Relaxed structures: R-3m LiPb(11-20) on Pm-3m KZnF3(110)

4 cells of LiPb(11-20) on 3 of KZnF3(110), with [1-10-1] along [1-11]; the film is strained by −0.6% and −1.0% in the plane and +1.1% along its normal. The learned potential PET-MAD placed the film on the substrate, for up to three pairs of terminations. DFT then relaxed up to 6 Å on each side of the interface, with the rest of the substrate held and the rest of the film rigid, and the same atoms of each slab alone.

The interface (63 F, 21 K, 20 Li, 20 Pb and 21 Zn atoms), relaxed in r2SCAN+rVV10:
145
Lattice="4.0344 5.7055 0 -8.0688 5.7055 0 0 0 44.8" pbc="T T F"
F -6.051 4.292 6.571
F -2.017 4.292 6.571
F 2.018 4.292 6.571
K -4.035 5.515 7.648
K -0.001 5.515 7.648
K -4.035 11.221 7.648
F -0.003 2.564 7.729
F -4.037 8.27 7.729
F -0.003 8.27 7.729
Zn -2.019 2.871 7.787
Zn 2.015 2.871 7.787
Zn -2.019 8.576 7.787
F -6.052 6.984 8.982
F -2.017 6.984 8.982
F 2.017 6.984 8.982
F -2.02 4.135 9.33
F 2.014 4.135 9.33
F -2.02 9.84 9.33
F 0 0.022 10.577
K 0 2.811 10.603
Zn -6.052 5.703 10.573
F -4.034 5.727 10.577
Zn -2.018 5.703 10.573
F 0 5.727 10.577
Zn 2.017 5.703 10.573
K -4.035 8.517 10.603
K 0 8.517 10.603
F -2.017 1.426 12.008
F -6.052 4.279 12.008
F -2.017 4.279 12.008
F 2.017 4.279 12.008
F -6.052 7.132 12.008
F -2.017 7.132 12.008
K 0 0 13.434
F -4.034 2.853 13.434
Zn -2.017 2.853 13.434
F 0 2.853 13.434
Zn 2.017 2.853 13.434
K -4.034 5.705 13.434
K 0 5.706 13.434
F -4.034 8.558 13.434
Zn -2.017 8.558 13.434
F -2.017 1.426 14.861
F -6.052 4.279 14.861
F -2.017 4.279 14.861
F 2.017 4.279 14.861
F -6.052 7.132 14.861
F -2.017 7.132 14.861
F 0 0 16.287
K -4.034 2.853 16.287
K 0 2.853 16.287
Zn -6.052 5.705 16.287
F -4.034 5.705 16.287
Zn -2.017 5.706 16.287
F 0 5.706 16.287
Zn 2.017 5.706 16.287
K -4.034 8.558 16.287
F -2.017 1.426 17.713
F -6.052 4.279 17.713
F -2.017 4.279 17.713
F 2.017 4.279 17.713
F -6.052 7.132 17.713
F -2.017 7.132 17.713
K 0 0 19.14
F -4.034 2.853 19.14
Zn -2.017 2.853 19.14
F 0 2.853 19.14
Zn 2.017 2.853 19.14
K -4.034 5.705 19.14
K 0 5.706 19.14
F -4.034 8.558 19.14
Zn -2.017 8.558 19.14
F -2.017 1.426 20.566
F -6.052 4.279 20.566
F -2.017 4.279 20.566
F 2.017 4.279 20.566
F -6.052 7.132 20.566
F -2.017 7.132 20.566
K 0.001 2.818 21.912
F 0.007 5.755 21.945
Zn -6.056 5.65 22.012
F -4.027 5.71 21.981
Zn -1.994 5.732 21.996
Zn 2.018 5.715 21.973
K -4.002 8.542 21.961
F -4.031 11.369 21.98
K -0.008 8.542 22.057
F -1.937 4.217 23.313
F 1.921 4.203 23.269
F -6.114 6.99 23.494
F -1.933 7.088 23.527
F 2.021 7.065 23.49
F -1.964 9.923 23.499
K -4.02 5.71 24.641
F -4.139 8.427 24.609
Zn 1.988 2.838 24.722
F 0.017 2.566 24.781
Zn -1.841 2.946 24.832
K 0.073 5.73 24.773
K -4.118 11.235 24.799
F -3.73 2.812 25.113
Zn -2.117 8.52 25.162
F 1.844 4.205 26.018
F -2.081 4.647 26.045
Li -3.454 3.553 26.872
F -3.942 10.511 27.23
Li 2.619 3.944 27.628
Li -1.678 5.68 27.559
Pb -2.111 8.723 27.935
Pb -4.485 6.202 28.186
Pb -0.558 3.178 28.341
Pb 1.175 6.586 28.305
Li -7.564 6.051 28.362
Pb -2.571 4.685 30.484
Pb -6.411 7.629 30.498
Li -3.381 7.59 30.633
Li -5.532 4.657 30.653
Li 0.554 4.737 30.691
Li -1.411 1.741 30.818
Pb -0.463 7.537 30.772
Pb -4.495 10.358 30.798
Li 0.284 0.602 33.25
Li -3.751 3.454 33.25
Pb -0.725 3.455 33.25
Li 2.301 3.455 33.25
Pb -4.759 6.307 33.25
Li -1.733 6.307 33.25
Pb 1.292 6.307 33.25
Pb -2.742 9.16 33.25
Li -1.74 2.035 35.71
Li -5.775 4.888 35.71
Li 0.277 4.888 35.71
Li -3.758 7.741 35.71
Pb 1.286 2.034 35.796
Pb -2.749 4.886 35.796
Pb 3.303 4.886 35.796
Pb -0.731 7.739 35.796
Pb -0.732 3.466 38.25
Pb -4.767 6.319 38.25
Pb 1.285 6.319 38.25
Pb -2.75 9.172 38.25
Li 0.277 0.611 38.256
Li -3.758 3.464 38.256
Li 2.294 3.464 38.256
Li -1.74 6.317 38.256

The strained slab of R-3m LiPb(11-20) alone (20 Li and 20 Pb atoms), relaxed in r2SCAN+rVV10:
40
Lattice="4.0344 5.7055 0 -8.0688 5.7055 0 0 0 23.04" pbc="T T F"
Li -3.472 3.284 6.49
Pb -0.431 3.28 6.501
Li -7.5 6.128 6.493
Pb -4.47 6.125 6.502
Li -1.448 6.136 6.495
Pb 1.581 6.127 6.501
Li -5.488 8.992 6.488
Pb -2.449 8.984 6.503
Pb -2.385 4.653 8.944
Pb -6.419 7.511 8.941
Pb -0.365 7.511 8.946
Pb -4.403 10.358 8.944
Li -1.356 1.786 9.033
Li -5.398 4.648 9.034
Li 0.657 4.645 9.031
Li -3.37 7.489 9.036
Li -3.449 3.267 11.527
Pb -0.424 3.267 11.527
Li -7.484 6.119 11.527
Pb -4.458 6.119 11.527
Li -1.432 6.119 11.527
Pb 1.594 6.119 11.527
Li -5.467 8.972 11.527
Pb -2.441 8.972 11.527
Li -1.439 1.847 13.986
Li -5.473 4.7 13.986
Li 0.578 4.7 13.986
Li -3.456 7.553 13.986
Pb -2.447 4.698 14.073
Pb -6.482 7.551 14.073
Pb -0.43 7.551 14.073
Pb -4.464 10.404 14.073
Li -3.456 3.276 16.532
Pb -0.431 3.278 16.526
Li -7.491 6.129 16.532
Pb -4.465 6.131 16.526
Li -1.439 6.129 16.532
Pb 1.586 6.131 16.526
Li -5.473 8.982 16.532
Pb -2.448 8.984 16.526
